Relaxed crystal structures

NiHfO3 (R3c), relaxed in r2SCAN+U:
{"group": "R3c", "cell": {"a": 5.218, "c": 14.297}, "sites": [["Ni", "6a", 0, 0, 0.293], ["Hf", "6a", 0, 0, -0.0035], ["O", "18b", 0.0302, 0.3613, 0.0604]]}
